Relaxed structures from a DFT study of Al(CH3CH(CH2)CH3)3F adsorbed on Al-terminated Al3Ta(110)

They can include metastable forms and reference structures, such as a clean host or a free molecule. Learned potentials proposed many of the starting structures, and made any amorphous part.

A slab (Al89C12FH27Ta24), relaxed in rev-vdW-DF2 with the first 64 atoms held:
153
Lattice="13.8361 0 0 -3.2695 13.4442 0 0 0 27.5" pbc="T T F"
Al 2.39 0.84 6
Al 9.308 0.84 6
Al 0.252 2.521 6
Al 7.17 2.521 6
Al 5.032 4.201 6
Al 11.95 4.201 6
Al 2.893 5.882 6
Al 9.811 5.882 6
Al 0.755 7.562 6
Al 7.673 7.562 6
Al -1.383 9.243 6
Al 5.535 9.243 6
Al 3.397 10.923 6
Al 10.315 10.923 6
Al 1.259 12.604 6
Al 8.177 12.604 6
Al 0 0 7.36
Ta 6.918 0 7.36
Al 4.78 1.681 7.36
Ta 11.698 1.681 7.36
Ta 2.642 3.361 7.36
Al 9.56 3.361 7.36
Al 0.503 5.042 7.36
Ta 7.421 5.042 7.36
Ta -1.635 6.722 7.36
Al 5.283 6.722 7.36
Ta 3.145 8.403 7.36
Al 10.063 8.403 7.36
Al 1.007 10.083 7.36
Ta 7.925 10.083 7.36
Ta -1.131 11.764 7.36
Al 5.787 11.764 7.36
Al 2.39 0.84 8.72
Al 9.308 0.84 8.72
Al 0.252 2.521 8.72
Al 7.17 2.521 8.72
Al 5.032 4.201 8.72
Al 11.95 4.201 8.72
Al 2.893 5.882 8.72
Al 9.811 5.882 8.72
Al 0.755 7.562 8.72
Al 7.673 7.562 8.72
Al -1.383 9.243 8.72
Al 5.535 9.243 8.72
Al 3.397 10.923 8.72
Al 10.315 10.923 8.72
Al 1.259 12.604 8.72
Al 8.177 12.604 8.72
Ta 0 0 10.079
Al 6.918 0 10.079
Ta 4.78 1.681 10.079
Al 11.698 1.681 10.079
Al 2.642 3.361 10.079
Ta 9.56 3.361 10.079
Ta 0.503 5.042 10.079
Al 7.421 5.042 10.079
Al -1.635 6.722 10.079
Ta 5.283 6.722 10.079
Al 3.145 8.403 10.079
Ta 10.063 8.403 10.079
Ta 1.007 10.083 10.079
Al 7.925 10.083 10.079
Al -1.131 11.764 10.079
Ta 5.787 11.764 10.079
Al 2.39 0.841 11.412
Al 9.305 0.833 11.414
Al 0.251 2.52 11.413
Al 7.168 2.519 11.413
Al 5.032 4.202 11.415
Al 11.95 4.201 11.413
Al 2.896 5.885 11.416
Al 9.812 5.882 11.413
Al 0.758 7.569 11.413
Al 7.673 7.562 11.4
Al -1.38 9.243 11.411
Al 5.533 9.243 11.411
Al 3.396 10.922 11.443
Al 10.314 10.921 11.414
Al 1.26 12.604 11.399
Al 8.171 12.601 11.414
Ta 11.693 1.676 12.797
Ta 2.639 3.364 12.794
Ta 7.427 5.038 12.788
Ta -1.628 6.725 12.794
Ta 3.159 8.413 12.781
Ta 7.922 10.071 12.788
Ta -1.134 11.765 12.789
Ta 3.633 13.439 12.782
Al 4.778 1.693 12.995
Al 9.556 3.353 13.008
Al 0.509 5.048 13.009
Al 5.289 6.72 13
Al 10.071 8.404 13.004
Al 1.03 10.103 13.016
Al 5.754 11.729 13.033
Al 10.56 13.439 13.004
Al 9.292 0.827 14.049
Al 9.819 5.876 14.049
Al 0.776 7.573 14.049
Al 7.691 7.553 14.028
Al -1.377 9.247 14.047
Al 1.247 12.635 14.021
Al 2.381 0.845 14.05
Al 0.247 2.52 14.05
Al 7.166 2.507 14.051
Al 5.033 4.204 14.058
Al 11.95 4.201 14.051
Al 2.9 5.899 14.056
Al 5.542 9.199 14.081
Al 10.309 10.921 14.054
Al 8.167 12.591 14.051
Al 3.385 10.923 14.198
F 3.354 10.996 16.005
H 4.749 8.143 16.249
H 0.811 9.846 16.207
H 5.819 9.606 16.328
H 5.877 11.991 16.644
H 6.982 6.724 16.662
H 7.923 8.245 16.813
C 5.182 8.907 16.932
H 3.681 13.311 16.908
H -1.483 9.407 17.091
H -0.481 7.932 17.202
C 0.673 9.793 17.31
C 7.298 7.52 17.362
H -0.435 11.68 17.367
H 6.819 13.287 17.423
H 2.01 8.101 17.526
H 7.904 1.201 17.598
C -0.591 8.964 17.573
Al 3.671 10.071 17.61
H 1.326 11.874 17.563
C 6.216 12.384 17.62
C 7.364 0.271 17.846
C 0.468 11.227 17.808
C 1.929 9.137 17.913
C 6.07 8.205 17.971
H 4.832 6.419 18.091
H 7.934 7.046 18.128
H 6.881 11.629 18.072
H 6.519 0.538 18.501
C 5.02 12.701 18.525
H -0.795 8.908 18.655
H 6.438 8.973 18.677
C 5.24 7.191 18.766
H 0.35 11.239 18.905
H 1.769 9.024 19.006
C 4.258 11.429 18.951
H 4.388 7.668 19.274
H 5.426 13.193 19.431
H 5.849 6.683 19.529
H 3.381 11.73 19.556
H 4.899 10.863 19.659

A slab (Al89C12FH27Ta24), relaxed in rev-vdW-DF2 with the first 64 atoms held:
153
Lattice="13.8361 0 0 -3.2695 13.4442 0 0 0 27.5" pbc="T T F"
Al 2.39 0.84 6
Al 9.308 0.84 6
Al 0.252 2.521 6
Al 7.17 2.521 6
Al 5.032 4.201 6
Al 11.95 4.201 6
Al 2.893 5.882 6
Al 9.811 5.882 6
Al 0.755 7.562 6
Al 7.673 7.562 6
Al -1.383 9.243 6
Al 5.535 9.243 6
Al 3.397 10.923 6
Al 10.315 10.923 6
Al 1.259 12.604 6
Al 8.177 12.604 6
Al 0 0 7.36
Ta 6.918 0 7.36
Al 4.78 1.681 7.36
Ta 11.698 1.681 7.36
Ta 2.642 3.361 7.36
Al 9.56 3.361 7.36
Al 0.503 5.042 7.36
Ta 7.421 5.042 7.36
Ta -1.635 6.722 7.36
Al 5.283 6.722 7.36
Ta 3.145 8.403 7.36
Al 10.063 8.403 7.36
Al 1.007 10.083 7.36
Ta 7.925 10.083 7.36
Ta -1.131 11.764 7.36
Al 5.787 11.764 7.36
Al 2.39 0.84 8.72
Al 9.308 0.84 8.72
Al 0.252 2.521 8.72
Al 7.17 2.521 8.72
Al 5.032 4.201 8.72
Al 11.95 4.201 8.72
Al 2.893 5.882 8.72
Al 9.811 5.882 8.72
Al 0.755 7.562 8.72
Al 7.673 7.562 8.72
Al -1.383 9.243 8.72
Al 5.535 9.243 8.72
Al 3.397 10.923 8.72
Al 10.315 10.923 8.72
Al 1.259 12.604 8.72
Al 8.177 12.604 8.72
Ta 0 0 10.079
Al 6.918 0 10.079
Ta 4.78 1.681 10.079
Al 11.698 1.681 10.079
Al 2.642 3.361 10.079
Ta 9.56 3.361 10.079
Ta 0.503 5.042 10.079
Al 7.421 5.042 10.079
Al -1.635 6.722 10.079
Ta 5.283 6.722 10.079
Al 3.145 8.403 10.079
Ta 10.063 8.403 10.079
Ta 1.007 10.083 10.079
Al 7.925 10.083 10.079
Al -1.131 11.764 10.079
Ta 5.787 11.764 10.079
Al 2.388 0.839 11.414
Al 9.308 0.84 11.413
Al 0.252 2.522 11.416
Al 7.17 2.521 11.413
Al 5.032 4.202 11.413
Al 11.954 4.205 11.416
Al 2.894 5.882 11.407
Al 9.814 5.889 11.412
Al 0.753 7.563 11.409
Al 7.676 7.563 11.412
Al -1.384 9.243 11.439
Al 5.535 9.241 11.413
Al 3.391 10.92 11.413
Al 10.316 10.924 11.4
Al 1.256 12.598 11.412
Al 8.177 12.605 11.413
Ta 11.696 1.685 12.795
Ta 2.647 3.357 12.79
Ta 7.428 5.044 12.793
Ta -1.621 6.737 12.774
Ta 3.145 8.39 12.785
Ta 7.922 10.085 12.791
Ta -1.147 11.76 12.783
Ta 3.644 13.439 12.797
Al -0.002 0.013 12.995
Al 4.777 1.673 13.008
Al 9.566 3.369 13.011
Al 0.514 5.048 13.004
Al 5.292 6.722 13
Al 10.084 8.423 13.015
Al 0.971 10.046 13.026
Al 5.78 11.758 13.005
Al 2.922 5.873 14.044
Al 9.835 5.895 14.046
Al 7.679 7.565 14.047
Al 3.387 10.909 14.047
Al 10.302 10.955 14.023
Al 1.243 12.591 14.046
Al 2.386 0.827 14.051
Al 9.304 0.84 14.05
Al 0.253 2.526 14.057
Al 7.171 2.519 14.051
Al 5.042 4.195 14.051
Al 11.957 4.225 14.055
Al 0.771 7.529 14.088
Al 5.528 9.237 14.053
Al 8.168 12.611 14.05
Al -1.406 9.245 14.195
H 0.008 6.861 15.983
F -1.395 9.273 16.025
H 1.095 8.355 16.083
H 10.19 7.703 16.312
H 2.393 6.172 16.394
C 0.673 7.479 16.633
H 0.951 10.715 16.577
H -1.452 11.592 16.949
C 1.784 6.623 17.227
H 8.025 6.856 17.242
H 9.28 5.589 17.293
H 1.614 12.207 17.291
H 0.532 4.841 17.393
C 10.079 7.624 17.416
H 3.196 8.269 17.446
H 8.657 9.287 17.488
C 1.244 11.195 17.529
H 11.691 6.192 17.635
Al -0.86 8.425 17.615
H -0.775 13.084 17.64
C 8.995 6.577 17.693
H 10.354 9.788 17.671
C 9.628 8.998 17.922
H 2.085 10.621 17.949
C -1.094 12.056 17.882
C 1.211 5.446 18.017
C 11.444 7.209 18.002
C 2.759 7.459 18.054
H 2.012 4.787 18.385
H 3.583 6.839 18.438
C 0.056 11.251 18.495
H -1.946 12.123 18.577
H 8.841 6.462 18.779
H 0.636 5.804 18.887
H 2.247 7.921 18.913
C -0.399 9.844 18.936
H 9.517 8.986 19.02
H 11.329 7.099 19.099
H 0.398 11.807 19.39
H 0.393 9.405 19.576
H -1.27 9.953 19.61

A slab (Al89C12FH27Ta24), relaxed in rev-vdW-DF2 with the first 64 atoms held:
153
Lattice="13.8361 0 0 -3.2695 13.4442 0 0 0 27.5" pbc="T T F"
Al 2.39 0.84 6
Al 9.308 0.84 6
Al 0.252 2.521 6
Al 7.17 2.521 6
Al 5.032 4.201 6
Al 11.95 4.201 6
Al 2.893 5.882 6
Al 9.811 5.882 6
Al 0.755 7.562 6
Al 7.673 7.562 6
Al -1.383 9.243 6
Al 5.535 9.243 6
Al 3.397 10.923 6
Al 10.315 10.923 6
Al 1.259 12.604 6
Al 8.177 12.604 6
Al 0 0 7.36
Ta 6.918 0 7.36
Al 4.78 1.681 7.36
Ta 11.698 1.681 7.36
Ta 2.642 3.361 7.36
Al 9.56 3.361 7.36
Al 0.503 5.042 7.36
Ta 7.421 5.042 7.36
Ta -1.635 6.722 7.36
Al 5.283 6.722 7.36
Ta 3.145 8.403 7.36
Al 10.063 8.403 7.36
Al 1.007 10.083 7.36
Ta 7.925 10.083 7.36
Ta -1.131 11.764 7.36
Al 5.787 11.764 7.36
Al 2.39 0.84 8.72
Al 9.308 0.84 8.72
Al 0.252 2.521 8.72
Al 7.17 2.521 8.72
Al 5.032 4.201 8.72
Al 11.95 4.201 8.72
Al 2.893 5.882 8.72
Al 9.811 5.882 8.72
Al 0.755 7.562 8.72
Al 7.673 7.562 8.72
Al -1.383 9.243 8.72
Al 5.535 9.243 8.72
Al 3.397 10.923 8.72
Al 10.315 10.923 8.72
Al 1.259 12.604 8.72
Al 8.177 12.604 8.72
Ta 0 0 10.079
Al 6.918 0 10.079
Ta 4.78 1.681 10.079
Al 11.698 1.681 10.079
Al 2.642 3.361 10.079
Ta 9.56 3.361 10.079
Ta 0.503 5.042 10.079
Al 7.421 5.042 10.079
Al -1.635 6.722 10.079
Ta 5.283 6.722 10.079
Al 3.145 8.403 10.079
Ta 10.063 8.403 10.079
Ta 1.007 10.083 10.079
Al 7.925 10.083 10.079
Al -1.131 11.764 10.079
Ta 5.787 11.764 10.079
Al 2.39 0.84 11.413
Al 9.308 0.842 11.416
Al 0.252 2.522 11.413
Al 7.173 2.524 11.417
Al 5.034 4.208 11.413
Al 11.949 4.202 11.401
Al 2.896 5.883 11.411
Al 9.809 5.882 11.414
Al 0.754 7.561 11.414
Al 7.672 7.562 11.442
Al -1.389 9.24 11.415
Al 5.536 9.243 11.397
Al 3.396 10.925 11.412
Al 10.312 10.917 11.414
Al 1.257 12.604 11.413
Al 8.175 12.603 11.414
Ta 6.915 0.004 12.794
Ta 11.702 1.679 12.79
Ta 2.648 3.365 12.794
Ta 7.435 5.053 12.782
Ta 12.198 6.712 12.788
Ta 3.141 8.405 12.789
Ta 7.908 10.079 12.78
Ta -1.137 11.76 12.797
Al 4.785 1.688 13.009
Al 9.565 3.362 13.003
Al 0.51 5.044 13.004
Al 5.304 6.743 13.013
Al 10.029 8.37 13.033
Al 0.999 10.079 13.004
Al 5.784 11.777 12.995
Al 10.562 13.437 13.009
Al 5.051 4.213 14.049
Al 11.965 4.195 14.031
Al 2.898 5.887 14.047
Al 5.52 9.277 14.017
Al 10.297 10.911 14.049
Al 2.39 0.841 14.051
Al 9.309 0.844 14.058
Al 0.258 2.517 14.05
Al 7.175 2.539 14.056
Al 9.817 5.844 14.088
Al 0.748 7.561 14.054
Al -1.394 9.232 14.051
Al 3.386 10.93 14.05
Al 1.253 12.604 14.05
Al 8.172 12.59 14.052
Al 7.657 7.564 14.194
F 7.581 7.653 15.999
H 5.071 6.422 16.213
H 9.084 4.89 16.29
H 10.091 6.398 16.348
H 9.926 8.882 16.628
H 11.35 3.538 16.729
H 12.246 5.09 16.826
H 7.613 9.991 16.913
C 9.491 5.679 16.963
H 2.797 5.893 17.098
H 3.856 4.46 17.209
C 4.935 6.365 17.317
C 11.649 4.363 17.403
H 3.75 8.205 17.368
H 10.729 10.291 17.369
H 6.341 4.731 17.532
C 3.707 5.487 17.58
Al 7.917 6.772 17.623
H 5.5 8.473 17.563
C 10.235 9.328 17.59
H 8.422 11.417 17.602
C 4.671 7.791 17.811
C 6.218 5.763 17.92
C 7.989 10.433 17.85
C 10.407 5.026 18.008
H 10.989 8.662 18.042
H 9.216 3.213 18.187
H 12.306 3.928 18.175
C 9.027 9.522 18.514
H 7.128 10.603 18.516
H 3.505 5.424 18.663
H 10.76 5.823 18.691
C 9.615 4.01 18.838
H 4.553 7.803 18.907
H 6.061 5.642 19.012
C 8.412 8.178 18.954
H 8.759 4.479 19.348
H 9.394 10.057 19.413
H 10.246 3.536 19.604
H 9.129 7.679 19.64
H 7.526 8.385 19.584

A slab (Al89C12FH27Ta24), relaxed in rev-vdW-DF2 with the first 64 atoms held:
153
Lattice="13.8361 0 0 -3.2695 13.4442 0 0 0 27.5" pbc="T T F"
Al 2.39 0.84 6
Al 9.308 0.84 6
Al 0.252 2.521 6
Al 7.17 2.521 6
Al 5.032 4.201 6
Al 11.95 4.201 6
Al 2.893 5.882 6
Al 9.811 5.882 6
Al 0.755 7.562 6
Al 7.673 7.562 6
Al -1.383 9.243 6
Al 5.535 9.243 6
Al 3.397 10.923 6
Al 10.315 10.923 6
Al 1.259 12.604 6
Al 8.177 12.604 6
Al 0 0 7.36
Ta 6.918 0 7.36
Al 4.78 1.681 7.36
Ta 11.698 1.681 7.36
Ta 2.642 3.361 7.36
Al 9.56 3.361 7.36
Al 0.503 5.042 7.36
Ta 7.421 5.042 7.36
Ta -1.635 6.722 7.36
Al 5.283 6.722 7.36
Ta 3.145 8.403 7.36
Al 10.063 8.403 7.36
Al 1.007 10.083 7.36
Ta 7.925 10.083 7.36
Ta -1.131 11.764 7.36
Al 5.787 11.764 7.36
Al 2.39 0.84 8.72
Al 9.308 0.84 8.72
Al 0.252 2.521 8.72
Al 7.17 2.521 8.72
Al 5.032 4.201 8.72
Al 11.95 4.201 8.72
Al 2.893 5.882 8.72
Al 9.811 5.882 8.72
Al 0.755 7.562 8.72
Al 7.673 7.562 8.72
Al -1.383 9.243 8.72
Al 5.535 9.243 8.72
Al 3.397 10.923 8.72
Al 10.315 10.923 8.72
Al 1.259 12.604 8.72
Al 8.177 12.604 8.72
Ta 0 0 10.079
Al 6.918 0 10.079
Ta 4.78 1.681 10.079
Al 11.698 1.681 10.079
Al 2.642 3.361 10.079
Ta 9.56 3.361 10.079
Ta 0.503 5.042 10.079
Al 7.421 5.042 10.079
Al -1.635 6.722 10.079
Ta 5.283 6.722 10.079
Al 3.145 8.403 10.079
Ta 10.063 8.403 10.079
Ta 1.007 10.083 10.079
Al 7.925 10.083 10.079
Al -1.131 11.764 10.079
Ta 5.787 11.764 10.079
Al 2.389 0.839 11.4
Al 9.305 0.835 11.416
Al 0.251 2.521 11.413
Al 7.164 2.516 11.415
Al 5.032 4.198 11.414
Al 11.95 4.202 11.414
Al 2.896 5.882 11.413
Al 9.812 5.882 11.414
Al 0.757 7.568 11.413
Al 7.674 7.561 11.413
Al -1.377 9.247 11.414
Al 5.536 9.242 11.406
Al 3.396 10.925 11.406
Al 10.316 10.925 11.414
Al 1.259 12.605 11.44
Al 8.176 12.603 11.415
Ta 11.694 1.681 12.794
Ta 2.639 3.363 12.789
Ta 7.422 5.035 12.795
Ta -1.63 6.729 12.798
Ta 3.158 8.405 12.783
Ta 7.931 10.079 12.789
Ta -1.131 11.78 12.785
Ta 3.639 13.426 12.774
Al 13.823 -0.001 12.994
Al 4.766 1.654 13.017
Al 9.553 3.352 13.012
Al 0.507 5.049 13.006
Al 5.286 6.713 13
Al 10.071 8.408 13.009
Al 1.035 10.126 13.026
Al 5.785 11.751 13.004
Al 2.357 0.844 14.024
Al 0.244 2.527 14.05
Al 0.768 7.576 14.047
Al 5.552 9.217 14.042
Al -1.372 9.263 14.049
Al 9.288 0.828 14.053
Al 7.161 2.494 14.053
Al 5.031 4.193 14.05
Al 11.949 4.205 14.051
Al 2.898 5.89 14.052
Al 9.815 5.881 14.052
Al 7.683 7.555 14.051
Al 3.434 10.915 14.078
Al 10.326 10.93 14.052
Al 8.172 12.601 14.056
Al 1.253 12.623 14.198
H 3.794 11.789 16.021
F 1.253 12.596 16.02
H 2.731 10.282 16.061
H 5.178 9.694 16.326
H 6.066 1.342 16.497
H -0.355 10.495 16.589
C 3.424 10.937 16.643
H 4.199 2.913 16.982
H -0.255 8.042 17.114
C 4.605 10.143 17.188
H 3.682 1.24 17.296
H 1.344 8.81 17.298
H 5.912 11.891 17.283
H 6.609 3.62 17.369
H 3.542 8.258 17.468
H 11.469 9.33 17.48
C 5.835 1.573 17.561
C 4.375 2.032 17.622
C 0.318 8.784 17.696
C -0.343 10.164 17.65
Al 2.032 12.056 17.65
H 7.824 2.421 17.891
C 5.598 11.047 17.919
C 6.766 2.715 17.984
C 4.163 8.96 18.047
H -2.315 11.032 18.014
C -1.807 10.058 18.093
H 6.499 10.487 18.21
C 6.061 0.297 18.4
H 5.034 8.406 18.429
H 7.151 0.148 18.527
C 0.446 11.196 18.482
H 4.105 2.307 18.655
H 0.376 8.418 18.735
H -0.218 12.059 18.701
H 5.146 11.465 18.833
H 3.568 9.303 18.91
H 6.587 2.987 19.038
H -1.87 9.731 19.144
H 5.673 0.481 19.422
H 0.672 10.761 19.475
